Relaxed crystal structures

KBaFeH6 (F-43m), relaxed in r2SCAN:
{"group": "F-43m", "cell": {"a": 7.878}, "sites": [["K", "4a", 0, 0, 0], ["Ba", "4b", 0.5, 0.5, 0.5], ["Fe", "4c", 0.25, 0.25, 0.25], ["H", "24g", 0.0471, 0.25, 0.25]]}

BaFe2P2 (I4/mmm), relaxed in PBEsol:
{"group": "I4/mmm", "cell": {"a": 3.769, "c": 12.08}, "sites": [["Ba", "2a", 0, 0, 0], ["Fe", "4d", 0, 0.5, 0.25], ["P", "4e", 0, 0, 0.34]]}

BaMg2FeH6 (P-3m1), relaxed in r2SCAN:
{"group": "P-3m1", "cell": {"a": 4.529, "c": 6.942}, "sites": [["Fe", "1a", 0, 0, 0], ["Ba", "1b", 0, 0, 0.5], ["Mg", "2d", "1/3", "2/3", 0.1052], ["H", "6i", 0.1586, 0.8414, 0.8622]]}

Ba2Ca3Fe2H13 (R3m), relaxed in r2SCAN:
{"group": "R3m", "cell": {"a": 5.029, "c": 35.143}, "sites": [["Fe", "3a", 0, 0, 0], ["Fe", "3a", 0, 0, 0.8006], ["Ba", "3a", 0, 0, 0.7054], ["Ba", "3a", 0, 0, 0.9016], ["Ca", "3a", 0, 0, 0.1085], ["Ca", "3a", 0, 0, 0.4938], ["Ca", "3a", 0, 0, 0.31], ["H", "3a", 0, 0, 0.5565], ["H", "9b", 0.1503, 0.8497, 0.0264], ["H", "9b", 0.8503, 0.1497, 0.9732], ["H", "9b", 0.1502, 0.8498, 0.8272], ["H", "9b", 0.8475, 0.1525, 0.7745]]}

BaFeCuH6 (F-43m), relaxed in r2SCAN:
{"group": "F-43m", "cell": {"a": 7.401}, "sites": [["Fe", "4a", 0, 0, 0], ["Cu", "4b", 0.5, 0.5, 0.5], ["Ba", "4c", 0.25, 0.25, 0.25], ["H", "24f", 0.2408, 0, 0]]}

BaFeAlH6 (P312), relaxed in r2SCAN:
{"group": "P312", "cell": {"a": 4.494, "c": 5.279}, "sites": [["Ba", "1a", 0, 0, 0], ["Fe", "1d", "1/3", "2/3", 0.5], ["Al", "1f", "2/3", "1/3", 0.5], ["H", "6l", 0.4329, 0.4618, 0.2969]]}

BaTiFeH6 (P-6m2), relaxed in r2SCAN:
{"group": "P-6m2", "cell": {"a": 4.748, "c": 5.289}, "sites": [["Ba", "1a", 0, 0, 0], ["Ti", "1d", "1/3", "2/3", 0.5], ["Fe", "1f", "2/3", "1/3", 0.5], ["H", "6n", 0.5059, 0.4941, 0.2784]]}

BaFeSiH6 (P-6m2), relaxed in r2SCAN:
{"group": "P-6m2", "cell": {"a": 4.284, "c": 5.305}, "sites": [["Ba", "1a", 0, 0, 0], ["Fe", "1d", "1/3", "2/3", 0.5], ["Si", "1f", "2/3", "1/3", 0.5], ["H", "6n", 0.4907, 0.5093, 0.2937]]}

Ba2Fe2Al2H13 (P3m1), relaxed in r2SCAN:
{"group": "P3m1", "cell": {"a": 4.388, "c": 11.004}, "sites": [["Ba", "1a", 0, 0, 0], ["Ba", "1a", 0, 0, 0.4977], ["Fe", "1b", "1/3", "2/3", 0.2213], ["Fe", "1b", "1/3", "2/3", 0.7243], ["Al", "1c", "2/3", "1/3", 0.259], ["Al", "1c", "2/3", "1/3", 0.7559], ["H", "1c", "2/3", "1/3", 0.4164], ["H", "3d", 0.496, 0.504, 0.1342], ["H", "3d", 0.1646, 0.8354, 0.2976], ["H", "3d", 0.4951, 0.5049, 0.6349], ["H", "3d", 0.1646, 0.8354, 0.8002]]}

Ba2Fe2Al2H13 (P312), relaxed in r2SCAN:
{"group": "P312", "cell": {"a": 4.38, "c": 11.45}, "sites": [["Ba", "1a", 0, 0, 0], ["Ba", "1b", 0, 0, 0.5], ["Fe", "2h", "1/3", "2/3", 0.2324], ["Al", "2i", "2/3", "1/3", 0.2439], ["H", "1f", "2/3", "1/3", 0.5], ["H", "6l", 0.4258, 0.4476, 0.1426], ["H", "6l", 0.6351, 0.6897, 0.3142]]}

Ba2Fe2Al2H13 (P-6), relaxed in r2SCAN:
{"group": "P-6", "cell": {"a": 4.349, "c": 12.002}, "sites": [["Ba", "1a", 0, 0, 0], ["Ba", "1b", 0, 0, 0.5], ["Fe", "2h", "1/3", "2/3", 0.2249], ["Al", "2i", "2/3", "1/3", 0.2341], ["H", "1d", "1/3", "2/3", 0.5], ["H", "6l", 0.4124, 0.4354, 0.1396], ["H", "6l", 0.6317, 0.677, 0.3066]]}

Ba2Fe2Al2H13 (P1), relaxed in r2SCAN:
{"group": "P1", "cell": {"a": 4.478, "b": 7.855, "c": 5.315, "alpha": 91.35, "beta": 89.69, "gamma": 87.61}, "sites": [["Ba", "1a", 0, 0, 0], ["Ba", "1a", 0.4552, 0.4826, -0.0123], ["Fe", "1a", 0.0364, 0.3534, 0.465], ["Fe", "1a", 0.4462, 0.8359, 0.4627], ["Al", "1a", 0.4497, 0.1499, 0.5289], ["Al", "1a", -0.0314, 0.6649, 0.4862], ["H", "1a", 0.5366, 0.1622, 0.8413], ["H", "1a", 0.2188, 0.2388, 0.2667], ["H", "1a", -0.0456, 0.4794, 0.2448], ["H", "1a", 0.7539, 0.2388, 0.3804], ["H", "1a", 0.3235, 0.4477, 0.5009], ["H", "1a", 0.8837, 0.4832, 0.668], ["H", "1a", 1.0996, 0.2471, 0.702], ["H", "1a", 0.6667, 0.7221, 0.2849], ["H", "1a", 0.5283, 0.9766, 0.2729], ["H", "1a", 0.2141, 0.7582, 0.263], ["H", "1a", 0.7119, 0.839, 0.6583], ["H", "1a", 0.1995, 0.9691, 0.5493], ["H", "1a", 0.2777, 0.7312, 0.6832]]}
